Relaxed structures from a DFT study of a free-standing 2.28 nm thick (110) film of Cu (Fm-3m); 18 atomic layers

They can include metastable forms, forms that only their symmetry keeps from distorting, and reference structures, such as a clean host or a free molecule. Many lattices were held, and may come from another functional.

A film (18 Cu atoms), relaxed in PBEsol:
18
Lattice="2.5284 0 0 0 3.5756 0 0 0 36.5" pbc="T T F"
Cu 1.264 1.788 7.59
Cu 0 0 8.725
Cu 1.264 1.788 10.039
Cu 0 0 11.28
Cu 1.264 1.788 12.557
Cu 0 0 13.817
Cu 1.264 1.788 15.086
Cu 0 0 16.349
Cu 1.264 1.788 17.622
Cu 0 0 18.878
Cu 1.264 1.788 20.151
Cu 0 0 21.414
Cu 1.264 1.788 22.683
Cu 0 0 23.943
Cu 1.264 1.788 25.22
Cu 0 0 26.461
Cu 1.264 1.788 27.775
Cu 0 0 28.91

A film (18 Cu atoms), relaxed in r2SCAN:
18
Lattice="2.5284 0 0 0 3.5756 0 0 0 36.5" pbc="T T F"
Cu 1.264 1.788 7.575
Cu 0 0 8.716
Cu 1.264 1.788 10.034
Cu 0 0 11.28
Cu 1.264 1.788 12.556
Cu 0 0 13.817
Cu 1.264 1.788 15.089
Cu 0 0 16.347
Cu 1.264 1.788 17.619
Cu 0 0 18.881
Cu 1.264 1.788 20.153
Cu 0 0 21.411
Cu 1.264 1.788 22.683
Cu 0 0 23.944
Cu 1.264 1.788 25.22
Cu 0 0 26.466
Cu 1.264 1.788 27.784
Cu 0 0 28.925
